Relaxed structures: P-6m2 NbN(10-11) on Fd-3m MgAl2O4(110)

4 cells of NbN(10-11) on 1 of MgAl2O4(110), with [1-210] along [1-10]; the film is strained by +4.9% and −3.3% in the plane and −0.5% along its normal. The learned potential PET-MAD placed the film on the substrate, for up to three pairs of terminations. DFT then relaxed up to 6 Å on each side of the interface, with the rest of the substrate held and the rest of the film rigid, and the same atoms of each slab alone.

The interface (28 Al, 14 Mg, 28 N, 28 Nb and 56 O atoms), relaxed in r2SCAN+rVV10:
154
Lattice="5.7005 0 0 0 8.0617 0 0 0 46.08" pbc="T T F"
O 3.697 4.549 6.524
O 2.929 1.198 6.729
Al 3.006 3.001 6.857
Mg 2.95 5.984 7.722
O 1.476 2.97 7.786
Mg 5.477 4.125 7.775
O 1.402 7.169 7.932
Al 1.571 0.89 8.003
O 4.378 7.204 8.04
Al 4.166 0.88 8.145
O 4.21 2.736 8.188
O 0.067 0.906 9.063
Al 0.059 6.991 9.216
O 2.78 1.151 9.345
O 0.004 5.119 9.444
Al 2.868 3.035 9.49
O 2.862 4.902 9.471
Mg 0.008 1.99 10.727
O 1.563 3.14 10.785
O 4.139 3.13 10.837
Al 1.419 5.048 10.751
Al 4.286 5.063 10.765
O 1.259 6.923 10.756
O 4.456 6.942 10.776
Mg 2.849 7.974 10.831
O 2.85 4.93 12.039
O 0 5.147 12.039
Al 2.85 3.023 12.192
Al 0 7.054 12.192
O 0 0.899 12.345
O 2.85 1.116 12.345
Al 1.425 1.008 13.617
Al 4.275 1.008 13.617
O 1.578 2.915 13.617
O 4.122 2.915 13.617
Mg 0 4.031 13.617
Mg 2.85 6.046 13.617
O 1.272 7.162 13.617
O 4.429 7.162 13.617
O 0 0.899 14.889
O 2.85 1.116 14.889
Al 2.85 3.023 15.042
Al 0 7.054 15.042
O 2.85 4.93 15.196
O 0 5.147 15.196
Mg 2.85 0 16.467
Mg 0 2.015 16.467
O 1.578 3.131 16.467
O 4.122 3.131 16.467
Al 1.425 5.039 16.467
Al 4.275 5.039 16.467
O 1.272 6.946 16.467
O 4.429 6.946 16.467
O 2.85 4.93 17.739
O 0 5.147 17.739
Al 2.85 3.023 17.893
Al 0 7.054 17.893
O 0 0.899 18.046
O 2.85 1.116 18.046
Al 1.425 1.008 19.318
Al 4.275 1.008 19.318
O 1.578 2.915 19.318
O 4.122 2.915 19.318
Mg 0 4.031 19.318
Mg 2.85 6.046 19.318
O 1.272 7.162 19.318
O 4.429 7.162 19.318
O 0 0.899 20.589
O 2.85 1.116 20.589
Al 2.85 3.023 20.743
Al 0 7.054 20.743
O 2.85 4.93 20.896
O 0 5.147 20.896
Mg 0.009 2.055 22.133
O 4.123 3.14 22.149
O 1.265 6.942 22.146
O 1.589 3.143 22.176
Al 1.431 5.053 22.167
Al 4.285 5.054 22.172
O 4.448 6.943 22.155
Mg 2.851 8.032 22.179
O 2.853 4.942 23.446
O 0.024 5.114 23.474
Al 2.87 3.076 23.562
O 2.836 1.181 23.742
Al 0.042 6.996 23.659
O 0.029 0.998 23.76
Al 4.279 0.958 24.804
Al 1.398 0.952 24.949
O 4.171 2.963 24.934
O 1.406 7.244 24.859
O 4.408 7.25 24.857
Mg 2.907 6.108 25.034
O 1.619 2.83 25.109
Mg 0.048 4.112 25.18
Al 2.969 2.969 26.33
O 3.776 1.189 26.525
O 2.765 4.825 26.492
Nb 5.454 0.626 27.984
Nb 2.559 0.584 28.064
Nb 1.226 4.775 28.058
Nb 4.166 4.824 28.091
N 2.641 2.967 28.26
N 5.495 3.084 28.361
N 1.205 7.034 28.359
N 4.068 7.005 28.366
Nb 1.205 2.509 29.868
Nb 4.07 2.515 29.87
Nb 2.636 6.557 29.945
Nb 5.495 6.571 29.935
N 2.629 0.789 30.186
N 5.481 0.82 30.153
N 1.216 4.836 30.202
N 4.077 4.838 30.214
Nb 1.211 0.298 31.808
Nb 4.062 0.302 31.804
Nb 2.641 4.311 31.797
Nb 5.493 4.31 31.805
N 1.214 2.608 32.092
N 4.065 2.61 32.097
N 2.639 6.654 32.126
N 5.488 6.657 32.12
Nb 2.639 2.095 33.701
Nb 5.489 2.095 33.701
Nb 1.214 6.125 33.701
Nb 4.064 6.125 33.701
N 1.214 0.383 34.011
N 4.064 0.383 34.011
N 2.639 4.414 34.011
N 5.49 4.414 34.011
Nb 1.214 3.893 35.602
Nb 4.064 3.893 35.602
Nb 2.639 7.924 35.602
Nb 5.489 7.924 35.602
N 2.639 2.194 35.904
N 5.489 2.194 35.904
N 1.213 6.225 35.904
N 4.064 6.225 35.904
Nb 1.214 1.682 37.517
Nb 4.064 1.682 37.517
Nb 2.639 5.713 37.517
Nb 5.49 5.713 37.517
N 1.214 3.991 37.807
N 4.064 3.991 37.807
N 2.639 8.022 37.807
N 5.489 8.022 37.807
Nb 2.643 3.408 39.38
Nb 5.494 3.408 39.38
Nb 1.218 7.438 39.38
Nb 4.069 7.438 39.38
N 1.213 1.898 39.617
N 4.063 1.898 39.617
N 2.638 5.929 39.617
N 5.488 5.929 39.617

The strained slab of P-6m2 NbN(10-11) alone (28 N and 28 Nb atoms), relaxed in r2SCAN+rVV10:
56
Lattice="5.7005 0 0 0 8.0617 0 0 0 25.6" pbc="T T F"
Nb 2.669 0.666 7.004
Nb 5.52 0.666 7.004
Nb 1.244 4.697 7.004
Nb 4.095 4.697 7.004
N 2.669 2.991 7.323
N 5.52 2.991 7.323
N 1.244 7.022 7.323
N 4.095 7.022 7.323
Nb 1.244 2.494 8.851
Nb 4.095 2.494 8.851
Nb 2.67 6.524 8.851
Nb 5.52 6.524 8.851
N 2.67 0.767 9.128
N 5.52 0.767 9.128
N 1.244 4.798 9.128
N 4.095 4.798 9.128
Nb 1.244 0.275 10.753
Nb 4.095 0.275 10.753
Nb 2.669 4.306 10.753
Nb 5.52 4.306 10.753
N 1.244 2.598 11.058
N 4.095 2.598 11.058
N 2.669 6.628 11.058
N 5.52 6.628 11.058
Nb 2.669 2.078 12.648
Nb 5.519 2.078 12.648
Nb 1.244 6.109 12.648
Nb 4.094 6.109 12.648
N 1.244 0.366 12.958
N 4.095 0.366 12.958
N 2.67 4.397 12.958
N 5.52 4.397 12.958
Nb 1.244 3.876 14.55
Nb 4.094 3.876 14.55
Nb 2.669 7.907 14.55
Nb 5.519 7.907 14.55
N 2.669 2.177 14.851
N 5.519 2.177 14.851
N 1.244 6.208 14.851
N 4.094 6.208 14.851
Nb 1.244 1.665 16.464
Nb 4.095 1.665 16.464
Nb 2.67 5.696 16.464
Nb 5.52 5.696 16.464
N 1.244 3.974 16.754
N 4.094 3.974 16.754
N 2.669 8.005 16.754
N 5.519 8.005 16.754
Nb 2.674 3.391 18.327
Nb 5.524 3.391 18.327
Nb 1.248 7.421 18.327
Nb 4.099 7.421 18.327
N 1.243 1.881 18.564
N 4.093 1.881 18.564
N 2.668 5.912 18.564
N 5.518 5.912 18.564
